Relaxed structures: F-43m ZnS(100) on P4/n SrBr2(001)

10 cells of ZnS(100) on 1 of SrBr2(001), with [02-1] along [100]; the film is strained by −3.4% and −3.4% in the plane and +4.1% along its normal. The learned potential PET-MAD placed the film on the substrate, for up to three pairs of terminations. DFT then relaxed up to 6 Å on each side of the interface, with the rest of the substrate held and the rest of the film rigid, and the same atoms of each slab alone.

The interface (60 Br, 70 S, 30 Sr and 70 Zn atoms), relaxed in r2SCAN+rVV10:
230
Lattice="11.5981 0 0 0 11.5981 0 0 0 53.76" pbc="T T F"
Br 5.801 5.802 6.895
Br 10.686 3.169 8.145
Br 2.405 4.818 8.115
Br 9.191 6.784 8.11
Br 0.916 8.433 8.149
Sr 7.628 4.191 8.731
Sr 3.972 7.41 8.731
Sr 1.851 1.99 9.074
Sr 9.742 9.612 9.081
Sr 0 5.803 9.679
Br 3.433 10.596 9.749
Br 8.168 1.005 9.752
Br 4.79 2.443 9.812
Br 6.806 9.158 9.813
Br 0.001 -0.001 10.44
Br 5.799 5.8 10.583
Br 9.154 4.769 11.415
Br 2.442 6.83 11.417
Sr 5.798 0.004 11.543
Br 0.994 3.408 11.57
Br 10.605 8.193 11.573
Sr 9.836 1.864 12.308
Sr 1.763 9.741 12.309
Sr 3.95 4.086 12.362
Sr 7.644 7.516 12.364
Br 3.352 1.089 13.201
Br 6.888 2.447 13.201
Br 4.71 9.151 13.201
Br 8.246 10.509 13.201
Br 0 0 14.104
Br 5.799 5.799 14.104
Br 10.509 3.352 15.007
Br 2.447 4.71 15.007
Br 9.151 6.888 15.007
Br 1.089 8.246 15.007
Sr 1.881 1.719 15.886
Sr 7.518 3.919 15.886
Sr 4.08 7.68 15.886
Sr 9.717 9.879 15.886
Sr 0 5.799 16.643
Br 8.212 1.022 16.891
Br 4.777 2.413 16.891
Br 6.821 9.185 16.891
Br 3.386 10.576 16.891
Br 0 0 17.646
Br 5.799 5.799 17.646
Br 1.022 3.386 18.402
Br 9.185 4.777 18.402
Br 2.413 6.821 18.402
Br 10.576 8.212 18.402
Sr 5.799 0 18.65
Sr 9.879 1.881 19.407
Sr 3.919 4.08 19.407
Sr 7.68 7.518 19.407
Sr 1.719 9.717 19.407
Br 3.352 1.089 20.286
Br 6.888 2.447 20.286
Br 4.71 9.151 20.286
Br 8.246 10.509 20.286
Br 0 0 21.189
Br 5.799 5.799 21.189
Br 10.509 3.352 22.092
Br 2.447 4.71 22.092
Br 9.151 6.888 22.092
Br 1.089 8.246 22.092
Sr 1.867 1.731 22.921
Sr 9.729 9.817 22.941
Sr 7.522 4.003 23.004
Sr 4.11 7.632 23.028
Br 8.218 1.014 23.711
Sr 0.009 5.83 23.748
Br 4.767 2.53 23.844
Br 3.369 10.539 23.786
Br 6.872 9.035 23.899
Br 0.033 11.525 24.531
Br 5.808 5.811 25.096
Sr 5.801 11.582 25.316
Br 1.009 3.376 25.456
Br 9.252 4.819 25.515
Br 2.385 6.807 25.558
Br 10.546 8.22 25.636
Sr 9.825 1.828 26.225
Sr 1.857 9.775 26.534
Sr 3.872 3.908 26.556
Br 6.82 2.61 26.947
Sr 7.682 7.569 26.857
Br 3.348 0.97 26.961
Br 4.857 9.149 27.029
Br 8.119 10.677 27.079
Br 11.493 0.028 27.755
Zn 6.324 10.282 28.921
Zn 1.734 0.916 29.108
Zn 8.049 3.144 29.109
S 9.18 1.406 29.736
S 1.047 2.892 29.742
S 4.571 3.592 29.685
S 7.87 5.241 29.653
S 11.526 5.873 29.72
Zn 10.851 7.868 29.654
S 5.612 0.544 29.812
Zn 3.861 5.577 29.809
S 3.176 7.559 29.796
S 6.895 8.32 29.79
S 2.305 10.527 29.866
S 10.153 9.822 29.951
Zn 10.912 2.135 31.1
Zn 9.681 5.487 31.137
Zn 7.411 0.897 31.19
Zn 2.743 3.154 31.232
Zn 6.289 4.429 31.184
Zn 5.056 7.96 31.164
Zn 0.468 10.241 31.239
Zn 3.998 11.322 31.214
Zn 1.524 6.704 31.251
Zn 8.496 9.018 31.324
S 11.469 0.406 32.586
S 3.363 1.463 32.625
S 6.836 2.686 32.584
S 10.288 3.808 32.585
S 2.204 4.959 32.605
S 5.614 6.154 32.558
S 9.125 7.224 32.613
S 0.974 8.452 32.642
S 4.522 9.607 32.656
S 7.965 10.803 32.654
Zn 1.601 0.923 34.007
Zn 5.101 2.089 33.998
Zn 8.566 3.24 34.006
Zn 0.425 4.394 33.995
Zn 3.919 5.561 34.019
Zn 7.364 6.703 34.003
Zn 10.834 7.864 34.021
Zn 2.745 9.032 34.005
Zn 6.245 10.205 34.035
Zn 9.752 11.372 33.994
S 5.655 0.339 35.404
S 9.135 1.499 35.404
S 1.016 2.659 35.404
S 4.496 3.819 35.404
S 7.975 4.979 35.404
S 11.454 6.138 35.404
S 3.336 7.298 35.404
S 6.815 8.458 35.404
S 10.295 9.618 35.404
S 2.176 10.777 35.404
Zn 7.395 0.919 36.802
Zn 10.875 2.079 36.802
Zn 2.756 3.239 36.802
Zn 6.235 4.399 36.802
Zn 9.715 5.558 36.802
Zn 1.596 6.718 36.802
Zn 5.076 7.878 36.802
Zn 8.555 9.038 36.802
Zn 0.436 10.198 36.802
Zn 3.916 11.357 36.802
S 11.454 0.339 38.2
S 3.336 1.499 38.2
S 6.815 2.659 38.2
S 10.295 3.819 38.2
S 2.176 4.979 38.2
S 5.655 6.138 38.2
S 9.135 7.298 38.2
S 1.016 8.458 38.2
S 4.496 9.618 38.2
S 7.975 10.777 38.2
Zn 1.596 0.919 39.597
Zn 5.076 2.079 39.597
Zn 8.555 3.239 39.597
Zn 0.436 4.399 39.597
Zn 3.916 5.558 39.597
Zn 7.395 6.718 39.597
Zn 10.875 7.878 39.597
Zn 2.756 9.038 39.597
Zn 6.235 10.198 39.597
Zn 9.715 11.357 39.597
S 5.655 0.339 40.994
S 9.135 1.499 40.994
S 1.016 2.659 40.994
S 4.496 3.819 40.994
S 7.975 4.979 40.994
S 11.454 6.138 40.994
S 3.336 7.298 40.994
S 6.815 8.458 40.994
S 10.295 9.618 40.994
S 2.176 10.777 40.994
Zn 7.396 0.919 42.372
Zn 10.874 2.08 42.394
Zn 2.757 3.239 42.372
Zn 6.235 4.399 42.394
Zn 9.716 5.558 42.372
Zn 1.596 6.719 42.394
Zn 5.077 7.878 42.372
Zn 8.555 9.039 42.394
Zn 0.437 10.197 42.372
Zn 3.916 11.358 42.394
S 11.458 0.323 43.784
S 3.33 1.514 43.785
S 6.819 2.642 43.784
S 10.289 3.834 43.785
S 2.18 4.962 43.784
S 5.649 6.153 43.785
S 9.139 7.282 43.784
S 1.01 8.473 43.785
S 4.499 9.601 43.784
S 7.969 10.793 43.785
Zn 1.596 0.917 45.185
Zn 5.073 2.081 45.186
Zn 8.555 3.237 45.185
Zn 0.434 4.4 45.186
Zn 3.916 5.557 45.185
Zn 7.393 6.72 45.186
Zn 10.874 7.876 45.185
Zn 2.754 9.04 45.186
Zn 6.235 10.196 45.185
Zn 9.713 11.359 45.186
S 5.406 0.256 46.626
S 9.376 1.581 46.634
S 0.767 2.575 46.626
S 4.737 3.901 46.634
S 7.726 4.895 46.626
S 0.098 6.22 46.634
S 3.086 7.214 46.626
S 7.057 8.54 46.634
S 10.045 9.534 46.626
S 2.417 10.859 46.634
Zn 7.391 0.916 46.869
Zn 2.752 3.235 46.869
Zn 9.71 5.555 46.869
Zn 5.071 7.875 46.869
Zn 0.432 10.194 46.869

The strained slab of F-43m ZnS(100) alone (70 S and 70 Zn atoms), relaxed in r2SCAN+rVV10:
140
Lattice="11.5981 0 0 0 11.5981 0 0 0 30.72" pbc="T T F"
Zn 1.592 0.917 6.689
Zn 8.552 3.235 6.689
Zn 3.912 5.555 6.688
Zn 10.871 7.875 6.689
Zn 6.231 10.195 6.689
S 5.572 0.581 6.928
S 9.214 1.252 6.929
S 0.933 2.901 6.928
S 4.575 3.571 6.928
S 7.891 5.22 6.928
S 11.534 5.892 6.928
S 3.253 7.54 6.928
S 6.894 8.211 6.928
S 10.212 9.86 6.928
S 2.255 10.531 6.928
Zn 7.395 0.912 8.371
Zn 10.874 2.074 8.37
Zn 2.756 3.232 8.371
Zn 6.235 4.393 8.37
Zn 9.715 5.551 8.371
Zn 1.596 6.713 8.37
Zn 5.075 7.871 8.371
Zn 8.555 9.033 8.37
Zn 0.436 10.191 8.371
Zn 3.915 11.352 8.37
S 11.47 0.34 9.777
S 3.321 1.489 9.778
S 6.831 2.659 9.778
S 10.28 3.809 9.778
S 2.192 4.979 9.777
S 5.641 6.128 9.778
S 9.151 7.298 9.777
S 1.001 8.447 9.778
S 4.511 9.618 9.777
S 7.961 10.767 9.778
Zn 1.597 0.916 11.183
Zn 5.077 2.076 11.162
Zn 8.556 3.235 11.183
Zn 0.437 4.395 11.162
Zn 3.916 5.555 11.183
Zn 7.396 6.715 11.162
Zn 10.875 7.874 11.183
Zn 2.757 9.034 11.162
Zn 6.236 10.194 11.183
Zn 9.716 11.354 11.162
S 5.655 0.336 12.567
S 9.134 1.496 12.567
S 1.016 2.655 12.567
S 4.495 3.815 12.567
S 7.974 4.975 12.567
S 11.454 6.135 12.567
S 3.335 7.295 12.567
S 6.815 8.454 12.567
S 10.294 9.614 12.567
S 2.175 10.774 12.567
Zn 7.395 0.916 13.965
Zn 10.874 2.076 13.965
Zn 2.755 3.235 13.965
Zn 6.235 4.395 13.965
Zn 9.714 5.555 13.965
Zn 1.596 6.715 13.965
Zn 5.075 7.875 13.965
Zn 8.554 9.034 13.965
Zn 0.436 10.194 13.965
Zn 3.915 11.354 13.965
S 11.454 0.336 15.362
S 3.335 1.496 15.362
S 6.815 2.655 15.362
S 10.294 3.815 15.362
S 2.175 4.975 15.362
S 5.655 6.135 15.362
S 9.134 7.295 15.362
S 1.016 8.454 15.362
S 4.495 9.614 15.362
S 7.974 10.774 15.362
Zn 1.596 0.916 16.76
Zn 5.075 2.076 16.76
Zn 8.554 3.235 16.76
Zn 0.436 4.395 16.76
Zn 3.915 5.555 16.76
Zn 7.395 6.715 16.76
Zn 10.874 7.875 16.76
Zn 2.755 9.034 16.76
Zn 6.235 10.194 16.76
Zn 9.714 11.354 16.76
S 5.655 0.336 18.157
S 9.134 1.496 18.157
S 1.016 2.655 18.157
S 4.495 3.815 18.157
S 7.974 4.975 18.157
S 11.454 6.135 18.157
S 3.335 7.295 18.157
S 6.815 8.454 18.157
S 10.294 9.614 18.157
S 2.175 10.774 18.157
Zn 7.396 0.916 19.535
Zn 2.756 3.235 19.535
Zn 9.715 5.555 19.535
Zn 5.076 7.874 19.535
Zn 0.437 10.194 19.535
Zn 10.874 2.076 19.556
Zn 6.235 4.396 19.556
Zn 1.595 6.716 19.556
Zn 8.554 9.035 19.556
Zn 3.915 11.355 19.556
S 11.457 0.319 20.947
S 3.329 1.511 20.948
S 6.818 2.639 20.947
S 10.288 3.83 20.948
S 2.179 4.959 20.947
S 5.649 6.15 20.948
S 9.138 7.278 20.947
S 1.009 8.47 20.948
S 4.499 9.598 20.947
S 7.968 10.789 20.948
Zn 1.595 0.914 22.348
Zn 5.073 2.077 22.348
Zn 8.554 3.234 22.348
Zn 0.434 4.397 22.348
Zn 3.915 5.553 22.348
Zn 7.392 6.717 22.348
Zn 10.874 7.873 22.348
Zn 2.753 9.036 22.348
Zn 6.235 10.192 22.348
Zn 9.712 11.356 22.348
S 5.405 0.252 23.789
S 9.376 1.578 23.796
S 0.766 2.572 23.789
S 4.736 3.897 23.796
S 7.725 4.891 23.789
S 0.097 6.217 23.796
S 3.086 7.211 23.789
S 7.056 8.536 23.796
S 10.045 9.531 23.789
S 2.417 10.856 23.796
Zn 7.39 0.912 24.032
Zn 2.751 3.232 24.032
Zn 9.71 5.551 24.032
Zn 5.071 7.871 24.032
Zn 0.431 10.191 24.032

The interface (60 Br, 70 S, 30 Sr and 70 Zn atoms), relaxed in r2SCAN+rVV10:
230
Lattice="11.5981 0 0 0 11.5981 0 0 0 56" pbc="T T F"
Br 5.801 5.802 7.09
Br 10.686 3.169 8.339
Br 2.405 4.818 8.31
Br 9.191 6.784 8.305
Br 0.916 8.433 8.344
Sr 7.628 4.191 8.925
Sr 3.972 7.41 8.926
Sr 1.851 1.99 9.269
Sr 9.742 9.612 9.276
Br 8.168 1.005 9.946
Sr 0 5.803 9.873
Br 3.433 10.596 9.944
Br 4.79 2.443 10.006
Br 6.806 9.158 10.008
Br 0.001 -0.001 10.634
Br 5.799 5.8 10.778
Br 9.154 4.769 11.609
Br 2.442 6.83 11.611
Sr 5.798 0.004 11.737
Br 0.994 3.408 11.765
Br 10.605 8.193 11.768
Sr 9.836 1.864 12.503
Sr 1.763 9.741 12.504
Sr 3.95 4.086 12.556
Sr 7.644 7.516 12.559
Br 3.352 1.089 13.395
Br 6.888 2.447 13.395
Br 4.71 9.151 13.395
Br 8.246 10.509 13.395
Br 0 0 14.298
Br 5.799 5.799 14.298
Br 10.509 3.352 15.201
Br 2.447 4.71 15.201
Br 9.151 6.888 15.201
Br 1.089 8.246 15.201
Sr 1.881 1.719 16.08
Sr 7.518 3.919 16.08
Sr 4.08 7.68 16.08
Sr 9.717 9.879 16.08
Sr 0 5.799 16.837
Br 8.212 1.022 17.085
Br 4.777 2.413 17.085
Br 6.821 9.185 17.085
Br 3.386 10.576 17.085
Br 0 0 17.841
Br 5.799 5.799 17.841
Br 1.022 3.386 18.597
Br 9.185 4.777 18.597
Br 2.413 6.821 18.597
Br 10.576 8.212 18.597
Sr 5.799 0 18.845
Sr 9.879 1.881 19.602
Sr 3.919 4.08 19.602
Sr 7.68 7.518 19.602
Sr 1.719 9.717 19.602
Br 3.352 1.089 20.481
Br 6.888 2.447 20.481
Br 4.71 9.151 20.481
Br 8.246 10.509 20.481
Br 0 0 21.384
Br 5.799 5.799 21.384
Br 10.509 3.352 22.287
Br 2.447 4.71 22.287
Br 9.151 6.888 22.287
Br 1.089 8.246 22.287
Sr 1.763 1.728 23.119
Sr 4.022 7.641 23.133
Sr 7.502 3.961 23.246
Sr 9.608 9.96 23.213
Br 8.246 1.065 23.738
Sr 0.06 5.715 23.84
Br 4.632 2.423 23.904
Br 6.654 9.094 23.901
Br 3.254 10.534 24.55
Br 11.476 0.146 25.137
Br 5.831 5.897 25.078
Sr 5.956 0.092 25.383
Br 10.621 8.07 25.436
Br 1.225 3.363 25.626
Br 9.384 4.712 25.717
Br 2.463 6.854 25.784
Sr 3.97 4.061 26.632
Br 8.403 10.481 26.604
Br 6.688 2.749 26.659
Sr 7.933 7.44 26.671
Sr 1.278 9.56 26.693
Sr 9.647 1.792 27.108
Br 3.768 1.631 28.921
S 0.18 3.091 28.992
S 5.05 5.376 29.047
S 9.633 7.156 29.045
Br 6.291 8.877 29.036
S 2.646 9.406 29.136
Br 10.896 10.924 29.061
S 7.639 1.052 29.24
Zn 1.817 2.306 30.345
Zn 5.783 1.133 30.442
Zn 8.114 8.013 30.473
Zn 4.35 9.253 30.543
Zn 1.19 10.321 30.555
Zn 8.942 11.575 30.636
Zn 6.374 4.7 30.691
Zn 3.638 5.679 30.725
Zn 10.995 7.026 30.742
Zn 10.562 3.282 30.787
S 1.563 0.562 31.899
S 2.641 3.984 31.871
S 5.054 11.018 31.865
S 6.136 2.864 31.991
S 7.35 6.345 31.954
S 3.889 7.519 32.027
S 0.383 8.647 31.982
S 8.523 9.761 31.955
S 9.692 1.657 32.088
S 10.806 5.17 32.054
Zn 6.751 10.389 33.306
Zn 3.321 11.586 33.29
Zn 11.476 1.085 33.396
Zn 7.899 2.286 33.376
Zn 4.368 3.434 33.352
Zn 1.005 4.611 33.383
Zn 9.035 5.742 33.408
Zn 5.639 6.923 33.402
Zn 2.121 8.079 33.391
Zn 10.249 9.245 33.384
S 2.718 9.854 34.738
S 7.333 0.517 34.75
S 3.858 1.691 34.758
S 0.404 2.864 34.772
S 8.491 4.003 34.787
S 5.013 5.164 34.759
S 1.553 6.343 34.78
S 9.659 7.494 34.773
S 6.193 8.678 34.765
S 10.832 10.969 34.782
Zn 5.606 1.118 36.162
Zn 2.126 2.278 36.162
Zn 10.245 3.438 36.162
Zn 6.765 4.598 36.162
Zn 3.286 5.757 36.162
Zn 11.405 6.917 36.162
Zn 7.925 8.077 36.162
Zn 4.446 9.237 36.162
Zn 0.966 10.397 36.162
Zn 9.085 11.556 36.162
S 1.546 0.538 37.559
S 9.665 1.698 37.559
S 6.185 2.858 37.559
S 2.706 4.018 37.559
S 10.825 5.178 37.559
S 7.345 6.337 37.559
S 3.866 7.497 37.559
S 0.386 8.657 37.559
S 8.505 9.817 37.559
S 5.026 10.977 37.559
Zn 11.405 1.118 38.957
Zn 7.925 2.278 38.957
Zn 4.446 3.438 38.957
Zn 0.966 4.598 38.957
Zn 9.085 5.757 38.957
Zn 5.606 6.917 38.957
Zn 2.126 8.077 38.957
Zn 10.245 9.237 38.957
Zn 6.765 10.397 38.957
Zn 3.286 11.556 38.957
S 7.345 0.538 40.354
S 3.866 1.698 40.354
S 0.386 2.858 40.354
S 8.505 4.018 40.354
S 5.026 5.178 40.354
S 1.546 6.337 40.354
S 9.665 7.497 40.354
S 6.185 8.657 40.354
S 2.706 9.817 40.354
S 10.825 10.977 40.354
Zn 5.606 1.118 41.752
Zn 2.126 2.278 41.752
Zn 10.245 3.438 41.752
Zn 6.765 4.598 41.752
Zn 3.286 5.757 41.752
Zn 11.405 6.917 41.752
Zn 7.925 8.077 41.752
Zn 4.446 9.237 41.752
Zn 0.966 10.397 41.752
Zn 9.085 11.556 41.752
S 9.665 1.698 43.134
S 2.706 4.018 43.134
S 7.345 6.338 43.134
S 0.386 8.657 43.134
S 5.026 10.977 43.134
S 1.545 0.539 43.159
S 6.184 2.859 43.159
S 10.823 5.178 43.159
S 3.864 7.498 43.159
S 8.504 9.818 43.159
Zn 11.383 1.126 44.543
Zn 7.945 2.271 44.542
Zn 4.424 3.445 44.543
Zn 0.986 4.591 44.542
Zn 9.063 5.765 44.543
Zn 5.626 6.91 44.542
Zn 2.104 8.085 44.543
Zn 10.265 9.23 44.542
Zn 6.744 10.404 44.543
Zn 3.306 11.55 44.542
S 7.346 0.54 45.949
S 3.867 1.697 45.947
S 0.388 2.859 45.949
S 8.506 4.017 45.947
S 5.027 5.179 45.949
S 1.547 6.336 45.947
S 9.666 7.498 45.949
S 6.186 8.656 45.947
S 2.707 9.818 45.949
S 10.826 10.975 45.947
Zn 5.739 1.51 47.288
Zn 1.998 1.882 47.282
Zn 10.378 3.83 47.288
Zn 6.637 4.202 47.282
Zn 3.419 6.149 47.288
Zn 11.276 6.521 47.282
Zn 8.058 8.469 47.288
Zn 4.317 8.841 47.282
Zn 1.099 10.788 47.288
Zn 8.957 11.161 47.282
S 1.533 0.544 48.916
S 6.172 2.863 48.916
S 10.811 5.183 48.916
S 3.852 7.503 48.916
S 8.492 9.822 48.916

The strained slab of F-43m ZnS(100) alone (70 S and 70 Zn atoms), relaxed in r2SCAN+rVV10:
140
Lattice="11.5981 0 0 0 11.5981 0 0 0 33.6" pbc="T T F"
S 7.345 0.541 6.82
S 0.386 2.86 6.82
S 5.025 5.18 6.82
S 9.665 7.499 6.82
S 2.706 9.819 6.82
Zn 8.68 0.092 8.466
Zn 6.008 0.982 8.466
Zn 1.721 2.411 8.466
Zn 10.647 3.302 8.466
Zn 6.361 4.731 8.466
Zn 3.688 5.622 8.466
Zn 11 7.051 8.466
Zn 8.327 7.941 8.466
Zn 4.041 9.37 8.466
Zn 1.368 10.261 8.466
S 1.546 0.537 9.808
S 9.665 1.696 9.808
S 6.185 2.857 9.808
S 2.706 4.016 9.808
S 10.824 5.176 9.808
S 7.345 6.336 9.808
S 3.865 7.496 9.808
S 0.386 8.655 9.808
S 8.505 9.816 9.808
S 5.025 10.975 9.808
Zn 11.398 1.096 11.215
Zn 7.932 2.298 11.215
Zn 4.439 3.416 11.215
Zn 0.973 4.617 11.215
Zn 9.078 5.735 11.215
Zn 5.612 6.937 11.215
Zn 2.119 8.055 11.215
Zn 10.251 9.256 11.215
Zn 6.758 10.375 11.215
Zn 3.292 11.576 11.215
S 7.345 0.537 12.6
S 3.866 1.697 12.62
S 0.386 2.857 12.6
S 8.505 4.016 12.62
S 5.026 5.176 12.6
S 1.546 6.336 12.62
S 9.665 7.496 12.6
S 6.185 8.655 12.62
S 2.706 9.816 12.6
S 10.825 10.975 12.62
Zn 5.605 1.117 14.005
Zn 2.126 2.276 14.005
Zn 10.245 3.436 14.005
Zn 6.765 4.596 14.005
Zn 3.286 5.756 14.005
Zn 11.404 6.916 14.005
Zn 7.925 8.075 14.005
Zn 4.446 9.235 14.005
Zn 0.966 10.395 14.005
Zn 9.085 11.555 14.005
S 1.546 0.537 15.403
S 9.665 1.696 15.403
S 6.185 2.856 15.403
S 2.706 4.016 15.403
S 10.824 5.176 15.403
S 7.345 6.336 15.403
S 3.866 7.495 15.403
S 0.386 8.655 15.403
S 8.505 9.815 15.403
S 5.025 10.975 15.403
Zn 11.404 1.117 16.8
Zn 7.925 2.276 16.8
Zn 4.446 3.436 16.8
Zn 0.966 4.596 16.8
Zn 9.085 5.756 16.8
Zn 5.605 6.916 16.8
Zn 2.126 8.075 16.8
Zn 10.245 9.235 16.8
Zn 6.765 10.395 16.8
Zn 3.286 11.555 16.8
S 7.345 0.537 18.198
S 3.866 1.696 18.198
S 0.386 2.856 18.198
S 8.505 4.016 18.198
S 5.025 5.176 18.198
S 1.546 6.336 18.198
S 9.665 7.495 18.198
S 6.185 8.655 18.198
S 2.706 9.815 18.198
S 10.824 10.975 18.198
Zn 5.605 1.117 19.595
Zn 2.126 2.276 19.595
Zn 10.245 3.436 19.595
Zn 6.765 4.596 19.595
Zn 3.286 5.756 19.595
Zn 11.404 6.916 19.595
Zn 7.925 8.075 19.595
Zn 4.446 9.235 19.595
Zn 0.966 10.395 19.595
Zn 9.085 11.555 19.595
S 1.545 0.538 21.002
S 9.665 1.697 20.978
S 6.184 2.857 21.002
S 2.706 4.016 20.978
S 10.823 5.177 21.002
S 7.345 6.336 20.978
S 3.864 7.496 21.002
S 0.386 8.656 20.978
S 8.503 9.816 21.002
S 5.025 10.975 20.978
Zn 11.383 1.124 22.387
Zn 7.945 2.27 22.386
Zn 4.424 3.444 22.387
Zn 0.986 4.589 22.386
Zn 9.063 5.763 22.387
Zn 5.625 6.909 22.386
Zn 2.104 8.083 22.387
Zn 10.265 9.228 22.386
Zn 6.744 10.403 22.387
Zn 3.306 11.548 22.386
S 7.346 0.538 23.792
S 3.866 1.695 23.791
S 0.387 2.858 23.792
S 8.506 4.015 23.791
S 5.027 5.177 23.792
S 1.547 6.335 23.791
S 9.666 7.497 23.792
S 6.186 8.654 23.791
S 2.707 9.817 23.792
S 10.825 10.974 23.791
Zn 5.739 1.508 25.131
Zn 1.998 1.881 25.125
Zn 10.378 3.828 25.131
Zn 6.637 4.2 25.125
Zn 3.419 6.148 25.131
Zn 11.276 6.52 25.125
Zn 8.058 8.467 25.131
Zn 4.317 8.839 25.125
Zn 1.099 10.787 25.131
Zn 8.957 11.159 25.125
S 1.532 0.542 26.76
S 6.172 2.862 26.76
S 10.811 5.181 26.76
S 3.852 7.501 26.76
S 8.491 9.821 26.76
